Relaxed structures from a DFT study of these cases:
- the reaction O-H* + HfCl4 → O-HfCl3* + HCl at a full inhibitor layer of aniline (bound by aniline + OH* → C6H6N* + H2O; 2.3 per nm²), less one molecule per cell, on hydroxylated monoclinic ZrO2(-111), with 4.5 bridging OH per nm²
- HfCl4 adsorbed on a full inhibitor layer of aniline (bound by aniline + OH* → C6H6N* + H2O; 2.3 per nm²), less one molecule per cell, on hydroxylated monoclinic ZrO2(-111), with 4.5 bridging OH per nm²
- the reaction [C6H5N]H* + HfCl4 → [C6H5N]HfCl3* + HCl at a full inhibitor layer of aniline (bound by aniline + OH* → C6H6N* + H2O; 2.3 per nm²) on hydroxylated monoclinic ZrO2(-111), with 4.5 bridging OH per nm²
- the reaction [C6H5N]H* + HfCl4 → [C6H5N]HfCl3* + HCl at a full inhibitor layer of aniline (bound by aniline + OH* → C6H6N* + H2O; 2.3 per nm²), less one molecule per cell, on hydroxylated monoclinic ZrO2(-111), with 4.5 bridging OH per nm²
- the reaction O-H* + HfCl4 → O-HfCl3* + HCl at a full inhibitor layer of aniline (bound by aniline + OH* → C6H6N* + H2O; 2.3 per nm²) on hydroxylated monoclinic ZrO2(-111), with 4.5 bridging OH per nm²
- HfCl4 adsorbed on a full inhibitor layer of aniline (bound by aniline + OH* → C6H6N* + H2O; 2.3 per nm²) on hydroxylated monoclinic ZrO2(-111), with 4.5 bridging OH per nm²

They can include metastable forms and reference structures, such as a clean host or a free molecule. Learned potentials proposed many of the starting structures, and made any amorphous part.

A slab (C12Cl4H22HfN2O76Zr36), relaxed in r2SCAN+rVV10 with the first 45 atoms held:
153
Lattice="11.9703 0 0 -4.9808 11.1149 0 0 0 27.5" pbc="T T F"
H 0.136 2.003 6.001
H 6.455 5.707 6.001
H 0.808 9.414 6
H 7.439 2.711 6.131
H 1.79 6.416 6.131
H -3.862 10.115 6.135
O -0.314 2.757 6.399
O 6.005 6.461 6.4
O 0.357 10.167 6.4
O 7.946 3.331 6.665
O 2.297 7.037 6.664
O -3.355 10.739 6.665
O 10.665 0.424 7.316
O 5.014 4.129 7.315
O -0.636 7.834 7.316
O 4.149 0.677 7.63
O 8.146 0.699 7.563
Zr 9.684 2.355 7.648
O -1.501 4.382 7.631
O 2.496 4.404 7.561
Zr 4.033 6.059 7.648
O -3.155 8.109 7.562
O 4.819 8.087 7.63
Zr -1.617 9.764 7.647
Zr 3.741 2.632 8.046
Zr -1.91 6.337 8.046
Zr 4.411 10.042 8.046
Zr 6.226 0.108 8.101
Zr 0.575 3.813 8.1
Zr 6.894 7.518 8.101
O 1.751 2.014 8.175
O 8.07 5.719 8.178
O 2.42 9.424 8.178
Zr 0.501 0.4 8.405
Zr 6.821 4.106 8.405
Zr 1.17 7.811 8.405
O 5.89 2.14 8.743
O 0.24 5.845 8.743
O 6.559 9.55 8.743
O -0.659 2.231 9.026
O 5.661 5.936 9.027
O 0.01 9.641 9.027
O 8.57 3.07 9.241
O 2.919 6.775 9.241
O -2.731 10.48 9.241
O 3.792 3.038 9.983
O -1.845 6.74 9.986
O 4.48 10.442 9.992
O 6.683 0.174 10.307
O 1.031 3.883 10.3
O 7.353 7.617 10.314
O 0.255 0.316 10.543
O 6.562 4.034 10.538
O 0.915 7.727 10.544
Zr 5.545 2.044 10.864
Zr -0.093 5.731 10.86
Zr 6.211 9.452 10.876
O 4.243 0.468 11.022
O -1.41 4.176 11.011
O 4.905 7.878 11.003
Zr -0.26 2.331 11.132
Zr 6.045 6.057 11.149
Zr 0.416 9.738 11.127
Zr 8.615 3.552 11.251
Zr 2.966 7.244 11.276
Zr -2.673 10.967 11.257
O 9.768 1.734 11.446
O -1.552 9.151 11.436
O 4.114 5.445 11.457
Zr 8.445 0.157 11.59
Zr 2.783 3.866 11.601
Zr -2.864 7.574 11.572
O 1.803 1.867 11.898
O 8.103 5.597 11.86
O 2.488 9.273 11.883
O 7.315 1.984 12.029
O 1.646 5.679 12.064
O -3.998 9.4 12.122
O 4.512 2.92 12.444
O -1.126 6.613 12.471
O 5.23 10.299 12.494
O -0.14 2.918 13.119
O 0.502 10.239 13.121
O 6.157 6.698 13.17
O 8.968 3.67 13.412
O -2.326 11.057 13.448
O 3.292 7.324 13.459
O 8.129 0.079 13.707
O 2.483 3.77 13.746
O -3.165 7.503 13.714
Zr 7.874 5.476 13.999
Zr 2.241 9.165 14.024
Zr 1.547 1.782 14.05
O 6.543 3.914 14.118
O 0.222 0.198 14.177
O 0.877 7.636 14.248
Zr 7.704 2.108 14.302
Zr -3.498 9.501 14.294
Zr 4.554 3.307 14.448
Zr 2.065 5.802 14.393
Zr -1.089 7.023 14.437
O 5.738 1.497 14.471
Zr 5.214 10.827 14.48
Zr -1.237 3.623 14.617
Zr -0.517 11.03 14.635
O 0.103 5.233 14.674
O 9.769 1.714 14.848
Zr 5.062 7.227 14.767
O 4.161 5.363 14.915
O -1.539 9.086 14.974
O 4.076 9.126 14.999
O 3.313 1.692 15.117
O -2.343 5.425 15.108
O 6.615 8.988 15.23
O 6.75 6.165 15.613
O 0.364 2.616 15.701
O 1.126 10.071 15.658
H 0.133 1.944 16.356
N 7.569 2.314 16.441
N 2.255 6.403 16.418
H 7.224 6.398 16.43
H 1.025 9.506 16.442
O -3.467 10.348 16.378
H 5.844 4.334 16.562
H 3.192 6.371 16.802
H 8.228 1.676 16.883
H -2.645 10.274 16.878
C 5.476 3.411 17.004
C 6.365 2.317 17.117
Cl 10.344 0.031 17.173
H -0.006 5.372 17.29
Hf 6.986 9.253 17.297
C 1.398 6.987 17.359
H 3.564 4.246 17.522
Cl -3.347 7.48 17.492
C 4.216 3.383 17.613
Cl 5.142 7.625 17.629
C 0.217 6.334 17.739
H 2.648 8.696 17.741
C 5.934 1.218 17.884
H 6.603 0.372 17.996
C 1.723 8.194 18.004
C 3.797 2.273 18.33
C 4.676 1.198 18.47
H 2.817 2.247 18.789
C -0.576 6.841 18.761
C 0.907 8.705 19.009
H 4.376 0.332 19.052
H -1.448 6.286 19.079
C -0.247 8.033 19.394
H 1.196 9.621 19.513
Cl -4.444 10.047 19.472
H -0.873 8.42 20.188

A slab (C12H22N2O76Zr36), relaxed in r2SCAN+rVV10 with the first 45 atoms held:
148
Lattice="11.9703 0 0 -4.9808 11.1149 0 0 0 27.5" pbc="T T F"
H 0.136 2.003 6.001
H 6.455 5.707 6.001
H 0.808 9.414 6
H 7.439 2.711 6.131
H 1.79 6.416 6.131
H -3.862 10.115 6.135
O -0.314 2.757 6.399
O 6.005 6.461 6.4
O 0.357 10.167 6.4
O 7.946 3.331 6.665
O 2.297 7.037 6.664
O -3.355 10.739 6.665
O 10.665 0.424 7.316
O 5.014 4.129 7.315
O -0.636 7.834 7.316
O 4.149 0.677 7.63
O 8.146 0.699 7.563
Zr 9.684 2.355 7.648
O -1.501 4.382 7.631
O 2.496 4.404 7.561
Zr 4.033 6.059 7.648
O -3.155 8.109 7.562
O 4.819 8.087 7.63
Zr -1.617 9.764 7.647
Zr 3.741 2.632 8.046
Zr -1.91 6.337 8.046
Zr 4.411 10.042 8.046
Zr 6.226 0.108 8.101
Zr 0.575 3.813 8.1
Zr 6.894 7.518 8.101
O 1.751 2.014 8.175
O 8.07 5.719 8.178
O 2.42 9.424 8.178
Zr 0.501 0.4 8.405
Zr 6.821 4.106 8.405
Zr 1.17 7.811 8.405
O 5.89 2.14 8.743
O 0.24 5.845 8.743
O 6.559 9.55 8.743
O -0.659 2.231 9.026
O 5.661 5.936 9.027
O 0.01 9.641 9.027
O 8.57 3.07 9.241
O 2.919 6.775 9.241
O -2.731 10.48 9.241
O 3.8 3.035 9.981
O -1.863 6.712 9.99
O 4.47 10.423 9.997
O 6.682 0.177 10.315
O 1.024 3.891 10.299
O 7.357 7.604 10.32
O 0.246 0.309 10.543
O 6.565 4.023 10.538
O 0.917 7.735 10.544
Zr 5.553 2.035 10.862
Zr -0.098 5.737 10.852
Zr 6.223 9.44 10.862
O 4.247 0.47 11.025
O 4.913 7.882 11.026
Zr -0.263 2.325 11.123
O -1.403 4.163 11.063
Zr 6.057 6.034 11.131
Zr 0.397 9.746 11.172
Zr 8.614 3.53 11.272
Zr 2.963 7.262 11.273
Zr -2.675 10.963 11.252
O 9.751 1.719 11.421
O 4.111 5.454 11.444
O -1.565 9.143 11.405
Zr 8.423 0.158 11.596
Zr 2.784 3.879 11.575
Zr -2.865 7.566 11.604
O 1.801 1.884 11.868
O 8.113 5.552 11.898
O 2.462 9.281 11.913
O 7.297 1.978 12.071
O 1.654 5.698 12.057
O -3.996 9.403 12.127
O 4.537 2.941 12.444
O -1.107 6.631 12.446
O 5.226 10.318 12.481
O -0.199 2.764 13.143
O 6.157 6.609 13.133
O 0.45 10.217 13.185
O -2.327 11.088 13.392
O 8.939 3.597 13.463
O 3.299 7.356 13.466
O 8.129 0.062 13.72
O 2.475 3.781 13.697
O -3.207 7.431 13.717
Zr 1.555 1.773 14.02
Zr 7.871 5.459 14.047
Zr 2.172 9.193 14.065
O 0.253 0.219 14.323
O 6.542 3.907 14.255
O 0.924 7.581 14.334
Zr -3.531 9.508 14.328
Zr 7.671 2.046 14.396
Zr 4.559 3.331 14.416
Zr 2.075 5.776 14.367
Zr -1.083 6.963 14.42
Zr 5.242 10.72 14.431
O 5.713 1.472 14.596
Zr -1.249 3.539 14.636
O 0.107 5.133 14.552
Zr 5.1 7.303 14.645
O -1.483 8.942 14.735
O 6.497 8.954 14.792
Zr -0.688 10.975 14.759
O 4.142 5.384 14.942
O 9.789 1.611 14.998
O 3.296 1.8 15.144
O 3.996 9.131 15.143
O -2.341 5.368 15.155
O 0.441 2.657 15.739
O 6.74 6.351 15.692
O 1.044 10.073 15.726
O -2.626 10.556 16.027
H 0.971 3.323 16.197
H 1.911 0.194 16.434
H 6.626 5.753 16.445
N 7.755 2.609 16.498
N 2.052 6.063 16.537
H 0.981 9.509 16.51
H 5.146 2.236 16.705
H -0.591 5.816 16.721
H 8.691 2.617 16.888
H 2.995 6.092 16.913
C 5.496 3.13 17.208
C -0.197 6.705 17.198
C 6.891 3.354 17.262
C 1.206 6.865 17.268
H -2.137 7.43 17.743
C -1.066 7.585 17.835
H 3.54 3.709 17.852
C 4.601 3.924 17.915
C 7.332 4.393 18.113
C 1.68 7.914 18.084
H 8.398 4.588 18.191
H 2.752 8.063 18.174
C -0.577 8.645 18.588
C 5.053 4.973 18.708
C 0.804 8.778 18.729
C 6.429 5.179 18.815
H -1.251 9.344 19.065
H 4.356 5.59 19.262
H 1.209 9.585 19.329
H 6.807 5.974 19.449

A slab (C12H22N2O76Zr36), relaxed in r2SCAN+rVV10 with the first 45 atoms held:
148
Lattice="11.9703 0 0 -4.9808 11.1149 0 0 0 27.5" pbc="T T F"
H 0.136 2.003 6.001
H 6.455 5.707 6.001
H 0.808 9.414 6
H 7.439 2.711 6.131
H 1.79 6.416 6.131
H -3.862 10.115 6.135
O -0.314 2.757 6.399
O 6.005 6.461 6.4
O 0.357 10.167 6.4
O 7.946 3.331 6.665
O 2.297 7.037 6.664
O -3.355 10.739 6.665
O 10.665 0.424 7.316
O 5.014 4.129 7.315
O -0.636 7.834 7.316
O 4.149 0.677 7.63
O 8.146 0.699 7.563
Zr 9.684 2.355 7.648
O -1.501 4.382 7.631
O 2.496 4.404 7.561
Zr 4.033 6.059 7.648
O -3.155 8.109 7.562
O 4.819 8.087 7.63
Zr -1.617 9.764 7.647
Zr 3.741 2.632 8.046
Zr -1.91 6.337 8.046
Zr 4.411 10.042 8.046
Zr 6.226 0.108 8.101
Zr 0.575 3.813 8.1
Zr 6.894 7.518 8.101
O 1.751 2.014 8.175
O 8.07 5.719 8.178
O 2.42 9.424 8.178
Zr 0.501 0.4 8.405
Zr 6.821 4.106 8.405
Zr 1.17 7.811 8.405
O 5.89 2.14 8.743
O 0.24 5.845 8.743
O 6.559 9.55 8.743
O -0.659 2.231 9.026
O 5.661 5.936 9.027
O 0.01 9.641 9.027
O 8.57 3.07 9.241
O 2.919 6.775 9.241
O -2.731 10.48 9.241
O 3.788 3.015 9.994
O -1.853 6.715 9.991
O 4.463 10.422 9.988
O 6.672 0.181 10.305
O 1.03 3.88 10.316
O 7.347 7.584 10.305
O 0.253 0.32 10.537
O 6.567 4.025 10.537
O 0.92 7.725 10.543
Zr 5.538 2.038 10.872
Zr -0.097 5.736 10.869
Zr 6.223 9.44 10.856
O 4.244 0.466 11.069
Zr -0.258 2.325 11.129
O -1.396 4.172 11.077
Zr 6.062 6.025 11.131
O 4.92 7.885 11.079
Zr 0.412 9.735 11.13
Zr 8.615 3.541 11.266
Zr 2.966 7.243 11.267
Zr -2.685 10.943 11.273
O 9.745 1.745 11.4
O 4.097 5.443 11.411
O -1.548 9.143 11.422
Zr 8.426 0.178 11.579
Zr 2.791 3.863 11.612
Zr -2.863 7.569 11.588
O 1.802 1.853 11.919
O 8.128 5.562 11.905
O 2.482 9.277 11.891
O 7.298 1.989 12.057
O 1.656 5.682 12.081
O -4.004 9.389 12.067
O 5.252 10.43 12.44
O 4.543 2.96 12.47
O -1.099 6.65 12.463
O 6.113 6.465 13.14
O 0.486 10.212 13.137
O -0.209 2.738 13.16
O 8.941 3.609 13.476
O 3.277 7.343 13.465
O -2.401 11.015 13.479
O 8.128 0.058 13.701
O -3.168 7.459 13.702
O 2.463 3.745 13.752
Zr 2.204 9.172 14.041
Zr 1.535 1.742 14.068
Zr 7.846 5.465 14.059
O 6.557 3.912 14.324
O 0.887 7.609 14.289
Zr 7.702 2.061 14.384
Zr 2.056 5.771 14.387
Zr -1.099 7.02 14.446
O 6.353 8.893 14.419
Zr -3.611 9.423 14.407
Zr 5.22 10.704 14.405
O 5.722 1.48 14.499
Zr 4.543 3.297 14.482
O 0.269 0.173 14.59
Zr -1.255 3.567 14.64
O 0.092 5.161 14.555
Zr 5.074 7.284 14.626
Zr -0.571 10.99 14.638
O 9.767 1.621 15.015
O 4.12 5.358 14.958
O -1.516 9.074 14.984
O 3.295 1.675 15.145
O -2.346 5.417 15.148
O 3.98 9.141 15.164
O 6.762 6.461 15.706
O 1.098 10.081 15.682
O 0.382 2.675 15.75
H 7.287 7.189 16.112
H 0.124 1.935 16.312
O -3.841 8.854 16.362
H 0.972 9.497 16.445
N 7.537 2.259 16.529
N 2.098 6.331 16.498
H 5.875 4.342 16.626
H -0.459 5.733 16.694
H -3.008 8.815 16.843
H 3.031 6.449 16.879
H 8.154 1.57 16.952
C 5.482 3.435 17.074
C 6.33 2.308 17.192
C -0.194 6.648 17.204
C 1.173 7.004 17.255
H 3.587 4.324 17.556
C 4.217 3.448 17.67
H -2.186 6.991 17.893
C -1.156 7.333 17.938
C 5.855 1.23 17.964
H 6.487 0.354 18.071
C 1.517 8.074 18.113
H 2.559 8.367 18.194
C 3.756 2.358 18.392
C 4.598 1.258 18.547
C -0.803 8.407 18.746
H 2.768 2.366 18.833
C 0.546 8.752 18.837
H 4.263 0.401 19.121
H -1.55 8.938 19.322
H 0.849 9.564 19.489

A slab (C12H22N2O76Zr36), relaxed in r2SCAN+rVV10 with the first 45 atoms held:
148
Lattice="11.9703 0 0 -4.9808 11.1149 0 0 0 27.5" pbc="T T F"
H 0.136 2.003 6.001
H 6.455 5.707 6.001
H 0.808 9.414 6
H 7.439 2.711 6.131
H 1.79 6.416 6.131
H -3.862 10.115 6.135
O -0.314 2.757 6.399
O 6.005 6.461 6.4
O 0.357 10.167 6.4
O 7.946 3.331 6.665
O 2.297 7.037 6.664
O -3.355 10.739 6.665
O 10.665 0.424 7.316
O 5.014 4.129 7.315
O -0.636 7.834 7.316
O 4.149 0.677 7.63
O 8.146 0.699 7.563
Zr 9.684 2.355 7.648
O -1.501 4.382 7.631
O 2.496 4.404 7.561
Zr 4.033 6.059 7.648
O -3.155 8.109 7.562
O 4.819 8.087 7.63
Zr -1.617 9.764 7.647
Zr 3.741 2.632 8.046
Zr -1.91 6.337 8.046
Zr 4.411 10.042 8.046
Zr 6.226 0.108 8.101
Zr 0.575 3.813 8.1
Zr 6.894 7.518 8.101
O 1.751 2.014 8.175
O 8.07 5.719 8.178
O 2.42 9.424 8.178
Zr 0.501 0.4 8.405
Zr 6.821 4.106 8.405
Zr 1.17 7.811 8.405
O 5.89 2.14 8.743
O 0.24 5.845 8.743
O 6.559 9.55 8.743
O -0.659 2.231 9.026
O 5.661 5.936 9.027
O 0.01 9.641 9.027
O 8.57 3.07 9.241
O 2.919 6.775 9.241
O -2.731 10.48 9.241
O 3.795 3.046 9.988
O -1.85 6.723 9.992
O 4.482 10.459 9.976
O 6.678 0.185 10.301
O 1.029 3.891 10.313
O 7.356 7.598 10.309
O 0.25 0.319 10.542
O 6.573 4.037 10.535
O 0.911 7.723 10.541
Zr 6.22 9.438 10.85
Zr 5.542 2.052 10.864
Zr -0.097 5.734 10.869
O 4.247 0.479 11.01
O -1.404 4.166 11.04
O 4.906 7.871 10.98
Zr 6.048 6.037 11.127
Zr 0.4 9.741 11.127
Zr -0.245 2.323 11.164
Zr 8.626 3.545 11.263
Zr 2.965 7.252 11.262
Zr -2.681 10.992 11.261
O -1.552 9.154 11.431
O 9.773 1.723 11.479
O 4.108 5.455 11.458
Zr 8.417 0.163 11.561
Zr 2.775 3.861 11.62
Zr -2.858 7.577 11.587
O 1.813 1.892 11.906
O 8.122 5.572 11.901
O 2.458 9.284 11.872
O 7.311 2.003 12.045
O 1.651 5.69 12.087
O -3.993 9.396 12.082
O 5.123 10.208 12.435
O 4.545 2.961 12.455
O -1.118 6.632 12.478
O 6.171 6.656 13.125
O 0.491 10.254 13.132
O -0.133 2.93 13.152
O 3.291 7.374 13.446
O -2.283 11.082 13.39
O 8.98 3.651 13.473
O 8.139 0.09 13.691
O -3.17 7.522 13.722
O 0.137 0.257 13.802
O 2.491 3.782 13.77
Zr 7.883 5.503 14.034
Zr 2.219 9.2 14.024
Zr 1.545 1.727 14.135
O 6.579 3.963 14.243
O 0.881 7.651 14.248
Zr 7.728 2.092 14.349
Zr -3.584 9.586 14.261
Zr 4.572 3.343 14.448
Zr 2.065 5.808 14.376
Zr -1.101 7.077 14.449
Zr 5.245 10.766 14.351
O 5.768 1.516 14.487
Zr -1.218 3.614 14.637
O 0.108 5.227 14.643
Zr 5.086 7.337 14.628
Zr -0.553 11.041 14.638
O 6.494 9.027 14.826
O 4.158 5.441 14.94
O 9.803 1.634 14.982
O -1.608 9.116 15.013
O 3.387 1.745 15.113
O 4.005 9.148 15.115
O -2.344 5.472 15.154
O 0.374 2.635 15.74
O 6.733 6.383 15.716
O 1.106 10.094 15.672
O -3.513 11.105 15.822
H 7.263 6.948 16.286
H 0.213 1.925 16.371
H 2.117 0.02 16.532
N 7.586 2.325 16.501
N 2.137 6.411 16.484
H 1.015 9.541 16.461
H 5.913 4.394 16.586
H -0.459 5.927 16.698
H 8.204 1.635 16.92
H 3.077 6.508 16.853
C 5.526 3.49 17.046
C 6.379 2.368 17.165
C -0.141 6.823 17.215
C 1.245 7.106 17.261
H 3.633 4.379 17.53
C 4.263 3.503 17.645
C 5.909 1.29 17.943
H -2.107 7.278 17.918
C -1.057 7.55 17.967
H 6.541 0.416 18.051
C 1.648 8.14 18.136
H 2.706 8.378 18.209
C 3.808 2.417 18.377
C 4.654 1.319 18.531
H 2.825 2.431 18.829
C -0.642 8.583 18.796
C 0.723 8.852 18.886
H 4.328 0.465 19.117
H -1.357 9.142 19.386
H 1.075 9.632 19.552

A slab (C12Cl3H21HfN2O76Zr36), relaxed in r2SCAN+rVV10 with the first 45 atoms held:
151
Lattice="11.9703 0 0 -4.9808 11.1149 0 0 0 27.5" pbc="T T F"
H 0.136 2.003 6.001
H 6.455 5.707 6.001
H 0.808 9.414 6
H 7.439 2.711 6.131
H 1.79 6.416 6.131
H -3.862 10.115 6.135
O -0.314 2.757 6.399
O 6.005 6.461 6.4
O 0.357 10.167 6.4
O 7.946 3.331 6.665
O 2.297 7.037 6.664
O -3.355 10.739 6.665
O 10.665 0.424 7.316
O 5.014 4.129 7.315
O -0.636 7.834 7.316
O 4.149 0.677 7.63
O 8.146 0.699 7.563
Zr 9.684 2.355 7.648
O -1.501 4.382 7.631
O 2.496 4.404 7.561
Zr 4.033 6.059 7.648
O -3.155 8.109 7.562
O 4.819 8.087 7.63
Zr -1.617 9.764 7.647
Zr 3.741 2.632 8.046
Zr -1.91 6.337 8.046
Zr 4.411 10.042 8.046
Zr 6.226 0.108 8.101
Zr 0.575 3.813 8.1
Zr 6.894 7.518 8.101
O 1.751 2.014 8.175
O 8.07 5.719 8.178
O 2.42 9.424 8.178
Zr 0.501 0.4 8.405
Zr 6.821 4.106 8.405
Zr 1.17 7.811 8.405
O 5.89 2.14 8.743
O 0.24 5.845 8.743
O 6.559 9.55 8.743
O -0.659 2.231 9.026
O 5.661 5.936 9.027
O 0.01 9.641 9.027
O 8.57 3.07 9.241
O 2.919 6.775 9.241
O -2.731 10.48 9.241
O 3.799 3.03 9.986
O -1.857 6.722 9.983
O 4.473 10.428 10.003
O 6.687 0.183 10.313
O 1.025 3.876 10.299
O 7.348 7.601 10.317
O 0.253 0.314 10.54
O 6.57 4.033 10.542
O 0.915 7.727 10.54
Zr 5.554 2.041 10.871
Zr -0.099 5.729 10.859
Zr 6.203 9.454 10.884
O 4.242 0.475 11.017
Zr -0.261 2.325 11.126
O -1.406 4.172 11.059
O 4.912 7.878 11.051
Zr 0.415 9.741 11.119
Zr 6.062 6.039 11.15
Zr -2.671 10.964 11.247
Zr 8.608 3.555 11.281
Zr 2.964 7.238 11.26
O 9.751 1.74 11.423
O 4.111 5.442 11.435
O -1.555 9.153 11.425
Zr 8.451 0.17 11.615
Zr 2.792 3.859 11.593
Zr -2.862 7.557 11.576
O 1.802 1.866 11.891
O 8.103 5.583 11.929
O 2.489 9.272 11.878
O 1.647 5.668 12.048
O 7.304 1.994 12.06
O -4 9.394 12.11
O -1.117 6.643 12.441
O 4.537 2.944 12.465
O 5.266 10.348 12.523
O -0.199 2.771 13.14
O 0.508 10.274 13.101
O 6.125 6.585 13.176
O 3.242 7.295 13.439
O -2.342 11.062 13.433
O 8.93 3.631 13.469
O 8.133 0.084 13.723
O 2.464 3.746 13.73
O -3.158 7.492 13.711
Zr 1.534 1.769 14.047
Zr 2.194 9.174 14
Zr 7.816 5.523 14.13
O 0.87 7.615 14.245
O 6.537 3.953 14.309
Zr -3.505 9.485 14.264
O 0.291 0.16 14.394
Zr 7.709 2.09 14.371
Zr 2.006 5.752 14.355
Zr -1.098 7.009 14.426
O 5.732 1.512 14.486
Zr 4.539 3.299 14.477
O 0.058 5.162 14.474
Zr 5.221 10.754 14.549
Zr -1.271 3.573 14.62
Zr -0.529 11.036 14.624
Zr 4.965 7.211 14.665
O 4.096 5.353 14.943
O 6.467 8.899 14.908
O -1.481 9.101 14.875
O 9.769 1.656 14.983
O 3.981 9.107 14.996
O 3.298 1.683 15.134
O -2.349 5.42 15.135
O 1.108 10.082 15.649
O 0.372 2.649 15.713
O 6.902 6.562 15.773
H 0.14 1.96 16.349
O -3.432 9.269 16.442
H 0.976 9.494 16.411
N 7.546 2.28 16.508
N 1.932 6.203 16.452
H 5.911 4.386 16.665
H -0.584 5.554 16.698
H 2.857 6.35 16.834
H -2.55 9.134 16.819
Hf 6.861 8.217 16.91
H 8.172 1.61 16.95
C 5.498 3.468 17.07
C -0.352 6.512 17.136
C 6.33 2.327 17.162
C 1 6.906 17.17
Cl 5.764 10.578 17.239
Cl 4.616 7.398 17.441
H 3.625 4.38 17.584
C 4.229 3.482 17.656
H -2.346 6.807 17.833
C -1.337 7.201 17.832
C 5.833 1.232 17.897
H 6.461 0.353 17.998
C 1.31 8.036 17.967
H 2.34 8.357 18.056
C 3.744 2.377 18.337
C 4.568 1.26 18.465
C -1.024 8.332 18.577
C 0.315 8.719 18.651
H 2.755 2.389 18.778
H 4.216 0.398 19.021
Cl 7.588 7.778 19.131
H -1.789 8.843 19.148
H 0.597 9.562 19.273

A slab (C12Cl3H21HfN2O76Zr36), relaxed in r2SCAN+rVV10 with the first 45 atoms held:
151
Lattice="11.9703 0 0 -4.9808 11.1149 0 0 0 27.5" pbc="T T F"
H 0.136 2.003 6.001
H 6.455 5.707 6.001
H 0.808 9.414 6
H 7.439 2.711 6.131
H 1.79 6.416 6.131
H -3.862 10.115 6.135
O -0.314 2.757 6.399
O 6.005 6.461 6.4
O 0.357 10.167 6.4
O 7.946 3.331 6.665
O 2.297 7.037 6.664
O -3.355 10.739 6.665
O 10.665 0.424 7.316
O 5.014 4.129 7.315
O -0.636 7.834 7.316
O 4.149 0.677 7.63
O 8.146 0.699 7.563
Zr 9.684 2.355 7.648
O -1.501 4.382 7.631
O 2.496 4.404 7.561
Zr 4.033 6.059 7.648
O -3.155 8.109 7.562
O 4.819 8.087 7.63
Zr -1.617 9.764 7.647
Zr 3.741 2.632 8.046
Zr -1.91 6.337 8.046
Zr 4.411 10.042 8.046
Zr 6.226 0.108 8.101
Zr 0.575 3.813 8.1
Zr 6.894 7.518 8.101
O 1.751 2.014 8.175
O 8.07 5.719 8.178
O 2.42 9.424 8.178
Zr 0.501 0.4 8.405
Zr 6.821 4.106 8.405
Zr 1.17 7.811 8.405
O 5.89 2.14 8.743
O 0.24 5.845 8.743
O 6.559 9.55 8.743
O -0.659 2.231 9.026
O 5.661 5.936 9.027
O 0.01 9.641 9.027
O 8.57 3.07 9.241
O 2.919 6.775 9.241
O -2.731 10.48 9.241
O 3.8 3.026 9.981
O -1.862 6.708 9.986
O 4.465 10.426 10.001
O 6.689 0.181 10.324
O 1.018 3.89 10.296
O 7.355 7.594 10.321
O 0.243 0.315 10.543
O 6.57 4.016 10.538
O 0.921 7.739 10.545
Zr -0.095 5.737 10.847
Zr 5.557 2.033 10.861
Zr 6.212 9.445 10.872
O 4.246 0.476 11.026
O 4.914 7.876 11.028
Zr -0.267 2.331 11.142
O -1.402 4.161 11.08
Zr 6.057 6.025 11.123
Zr 0.4 9.752 11.17
Zr -2.679 10.967 11.241
Zr 8.62 3.517 11.281
Zr 2.963 7.258 11.27
O 9.751 1.717 11.424
O 4.105 5.451 11.415
O -1.563 9.145 11.398
Zr 8.441 0.151 11.622
Zr 2.783 3.885 11.568
Zr -2.866 7.57 11.587
O 1.789 1.894 11.861
O 8.126 5.53 11.905
O 2.469 9.286 11.927
O 1.647 5.689 12.05
O 7.296 1.98 12.092
O -3.993 9.408 12.104
O 4.55 2.969 12.438
O -1.109 6.632 12.431
O 5.221 10.301 12.494
O 6.145 6.547 13.123
O -0.245 2.743 13.191
O 0.455 10.232 13.178
O 3.304 7.306 13.437
O -2.338 11.081 13.373
O 8.957 3.564 13.536
O 2.472 3.781 13.688
O -3.218 7.447 13.689
O 8.188 0.096 13.767
Zr 1.539 1.759 14
Zr 7.868 5.465 14.038
Zr 2.162 9.181 14.057
O 0.231 0.189 14.295
O 0.925 7.585 14.265
Zr -3.542 9.505 14.3
Zr 7.625 2.051 14.412
Zr 4.539 3.304 14.411
O 6.553 3.907 14.362
Zr 2.097 5.78 14.369
Zr -1.083 7.007 14.389
O 5.682 1.482 14.531
Zr 5.263 10.64 14.504
O 0.118 5.163 14.589
Zr 5.085 7.267 14.633
Zr -1.199 3.645 14.72
O 6.484 8.895 14.699
O -1.487 8.964 14.701
Zr -0.705 10.979 14.745
O 4.153 5.343 14.965
O 3.282 1.78 15.111
O -2.335 5.447 15.107
O 3.976 9.063 15.091
O 9.757 1.625 15.264
O 0.504 2.602 15.685
O 6.73 6.355 15.694
O 1.054 10.101 15.69
O -2.656 10.541 16.006
H 6.494 5.654 16.324
H 1.844 0.141 16.439
H 0.976 3.104 16.356
N 2.14 6.269 16.48
N 7.574 2.291 16.58
H 1.089 9.659 16.553
H -0.507 6.169 16.701
H 3.061 6.167 16.893
H 5.141 1.313 17.079
C -0.061 7.042 17.168
C 1.347 7.113 17.231
Hf 9.331 1.725 17.298
C 6.541 2.92 17.265
Cl 5.505 10.636 17.256
C 5.273 2.333 17.414
Cl -1.466 3.807 17.559
C 6.73 4.194 17.837
H 7.717 4.643 17.784
H -1.946 7.861 17.775
C -0.867 7.95 17.846
H 3.272 2.518 18.149
C 4.235 3.007 18.051
C 1.899 8.112 18.06
H 2.979 8.198 18.135
C 5.693 4.856 18.484
C 4.43 4.278 18.579
C -0.303 8.957 18.619
C 1.087 9.012 18.74
H 5.88 5.829 18.925
H 3.622 4.794 19.083
H -0.93 9.669 19.141
H 1.548 9.779 19.353
Cl 8.645 1.346 19.543
